Relaxed structures from a DFT study of a Si dangling bond (backed by two Si and one O) near the interface of Al2O3 on Si(001)

They can include metastable forms and reference structures, such as a clean host or a free molecule. Learned potentials proposed many of the starting structures, and made any amorphous part.

A reaction's end (Al54H4O93Si104, charge +1, net moment 1 μB), relaxed in HSE06:
255
Lattice="10.8885 0 0 0 10.8885 0 0.0498 0.3116 31.9149" pbc="T T T"
O 1.334 4.233 0.134
O 3.964 7.114 0.135
Si 5.268 6.214 0.361
Si 5.966 10.424 0.501
Si 8.33 2.588 0.552
Si 0.135 5.313 0.557
Si 10.637 0.454 0.667
Si 2.408 3.107 0.667
Si 7.723 8.798 0.66
Si 2.964 8.282 0.761
H 4.841 4.885 1.21
Si 6.836 1.322 1.842
Si 1.321 6.957 1.822
Si 9.496 4.162 1.904
Si 6.819 7.049 1.915
Si 9.475 9.708 1.902
Si 1.349 1.505 2.003
Si 4.272 9.686 2.018
Si 3.892 4.073 2.161
Si 5.495 2.74 3.236
Si 8.151 5.567 3.201
Si 10.88 8.311 3.2
Si 2.798 0.14 3.263
Si 10.839 2.86 3.345
Si 2.645 5.669 3.331
Si 8.175 0.136 3.36
Si 5.487 8.291 3.411
Si 6.798 4.204 4.58
Si 9.514 6.951 4.584
Si 1.376 9.66 4.578
Si 4.103 1.486 4.667
Si 9.522 1.496 4.708
Si 1.34 4.23 4.666
Si 4.076 6.943 4.694
Si 6.856 9.645 4.731
Si 0.035 0.121 5.983
Si 5.46 0.13 6.037
Si 2.732 2.867 5.997
Si 8.153 2.882 6.005
Si 5.45 5.55 5.982
Si 10.871 5.606 5.992
Si 2.71 8.321 5.999
Si 8.212 8.278 6.036
Si 1.377 1.488 7.354
Si 6.816 1.511 7.382
Si 4.096 4.216 7.353
Si 9.527 4.234 7.359
Si 6.816 6.913 7.356
Si 1.364 6.954 7.36
Si 4.08 9.656 7.373
Si 9.578 9.661 7.36
Si 2.727 0.13 8.724
Si 8.211 0.139 8.708
Si 5.449 2.877 8.72
Si 10.892 2.853 8.703
Si 2.746 5.585 8.7
Si 8.182 5.582 8.729
Si 0.029 8.32 8.727
Si 5.457 8.289 8.711
Si 1.376 4.22 10.044
Si 4.095 1.499 10.051
Si 9.548 1.496 10.103
Si 6.825 4.22 10.082
Si 4.11 6.926 10.085
Si 9.544 6.974 10.063
Si 1.372 9.667 10.109
Si 6.844 9.657 10.051
Si 5.503 0.17 11.373
Si 2.722 2.839 11.395
Si 8.157 2.85 11.45
Si 0.025 5.608 11.378
Si 2.742 8.286 11.432
Si 8.192 8.314 11.447
Si 10.9 0.132 11.487
Si 5.516 5.603 11.454
Si 4.143 4.166 12.698
Si 9.523 4.284 12.712
Si 4.168 9.678 12.678
Si 1.388 1.511 12.82
Si 6.813 1.476 12.843
Si 1.363 6.925 12.79
Si 6.887 6.958 12.862
Si 9.505 9.673 12.858
Si 2.808 5.512 14.01
Si 10.828 2.937 14.059
Si 5.515 8.417 14.106
Si 2.845 10.986 14.065
Si 5.435 2.858 14.168
Si 8.263 5.567 14.23
Si 10.864 8.269 14.171
Si 8.138 0.141 14.276
Si 4.141 6.961 15.261
Si 1.427 4.186 15.362
Si 1.429 9.666 15.366
Si 9.488 1.651 15.516
Si 6.819 4.191 15.531
Si 4.093 1.467 15.557
Si 9.588 6.934 15.688
Si 6.759 9.678 15.714
Si 0.455 0.602 16.403
Si 2.149 2.279 16.559
Si 5.685 5.9 16.645
Si 2.666 8.13 16.614
Si 0.512 5.801 16.762
Si 7.949 2.726 17.034
Si 7.967 8.099 17.024
Si 5.597 0.432 17.087
O 1.561 7.016 17.147
O 6.844 6.907 17.278
O 6.97 1.379 17.496
H 0.144 0.315 17.832
H 4.904 5.351 17.768
O 3.593 8.705 17.788
O 2.188 2.354 18.219
O 0.443 5.037 18.208
O 8.516 8.759 18.384
O 8.281 3.349 18.459
O 5.205 0.377 18.72
Al 1.082 3.626 19.246
Al 1.624 0.856 19.283
O 1.504 10.036 19.277
Al 7.038 0.893 19.398
Al 3.74 8.27 19.449
O 8.796 0.612 19.596
O 2.521 4.671 19.59
O 5.439 7.615 19.609
O 0.359 2.054 19.683
Al 1.177 6.047 19.747
O 5.435 4.702 19.823
O 7.933 5.617 19.852
Al 8.658 9.64 19.922
Al 6.274 6.159 20.037
O 2.258 7.477 19.994
Al 7.639 3.781 20.133
O 10.705 7.203 20.085
O 6.593 2.298 20.307
Al 0.868 8.781 20.344
O 6.921 10.174 20.309
Al 4.458 0.216 20.403
O 2.915 1.059 20.493
Al 9.844 1.604 20.621
Al 3.923 4.429 20.573
O 0.31 4.673 20.579
Al 9.133 6.637 20.689
O 4.298 9.41 20.684
O 10.181 9.627 20.8
Al 6.035 8.726 20.957
O 9.079 3.136 21.147
O 8.092 8.113 21.071
O 4.155 3.038 21.626
O 6.134 6.61 21.787
O 5.24 0.737 21.916
O 10.627 0.931 22.037
O 6.948 4.057 22.047
O 3.432 5.494 22.008
Al 2.846 1.899 22.052
Al 5.872 2.503 22.052
Al 10.45 4.449 22.136
O 1.393 9.205 22.102
O 9.102 5.699 22.219
O 1.564 3.105 22.395
Al 10.667 10.037 22.506
Al 4.679 6.469 22.747
O 6.233 9.144 22.724
O 7.38 1.674 22.902
Al 8.23 8.45 22.867
Al 6.684 10.935 22.896
Al 8.345 3.122 22.951
Al 2.194 4.645 22.973
O 0.74 5.605 23.048
Al 7.246 5.579 23.082
O 4.005 7.969 23.25
O 10.016 8.309 23.174
O 2.199 0.876 23.315
O 8.363 10.218 23.252
O 10.092 3.173 23.423
Al 2.448 8.768 23.394
Al 0.457 1.816 23.486
Al 0.041 6.997 23.932
O 7.681 7.156 23.938
O 5.307 2.74 23.963
O 5.51 5.578 23.988
O 10.777 10.817 24.238
O 7.987 4.357 24.293
Al 5.004 9.181 24.257
O 3.002 4.171 24.453
O 5.745 10.831 24.484
O 1.49 7.84 24.562
Al 4.774 4.212 24.697
O 3.215 9.743 24.725
Al 9.164 10.473 24.826
Al 2.163 0.441 25.066
Al 5.102 1.427 25.074
O 1.07 2.057 25.279
O 10.304 6.157 25.352
Al 8.913 5.073 25.566
Al 7.433 7.689 25.617
O 5.749 8.309 25.63
O 3.471 1.571 25.672
O 8.598 9.038 25.698
Al 2.359 3.135 25.835
O 8.574 0.583 26.193
Al 2.041 8.457 26.169
O 7.771 6.117 26.415
O 1.475 10.237 26.439
O 4.531 4.339 26.48
O 5.9 2.005 26.561
O 1.878 4.877 26.646
O 3.504 7.444 26.728
O 9.895 4.244 26.811
Al 0.3 5.769 26.924
Al 3.448 5.716 27.038
Al 7.379 1.362 27.176
O 0.845 7.536 27.178
Al 8.265 9.764 27.347
Al 5.225 8.126 27.386
O 2.792 2.865 27.715
Al 4.766 2.862 27.673
O 7.284 8.304 27.677
Al 0.447 10.884 27.729
Al 9.699 2.998 27.984
O 9.976 9.749 27.951
Al 7.662 6.604 28.13
O 7.995 2.643 28.169
O 5.692 6.54 28.183
O 7.084 10.89 28.229
O 10.679 1.561 28.316
O 4.72 9.413 28.385
O 9.476 6.903 28.513
Al 10.678 8.155 28.465
Al 1.944 4.22 28.736
O 0.531 5.245 28.697
O 4.474 1.356 28.79
O 3.366 5.29 28.82
Al 2.749 1.556 28.956
O 5.639 3.781 28.963
O 1.816 10.971 28.954
Al 5.485 10.746 29.114
O 7.992 5.235 29.256
Al 5.053 5.416 29.342
Al 7.334 3.643 29.513
Al 9.834 5.429 29.605
O 9.917 3.518 29.684
O 1.717 2.749 29.89
O 0.568 8.608 29.888
Al 10.913 2.11 30.141
Al 1.385 9.975 30.38
O 5.692 10.887 30.848
O 5.613 5.754 30.934
O 0.379 0.48 31.029
O 7.514 3.212 31.162
O 10.232 6.029 31.182
H 8.179 8.668 31.21
O 2.55 9.651 31.564
O 9.741 2.002 31.911
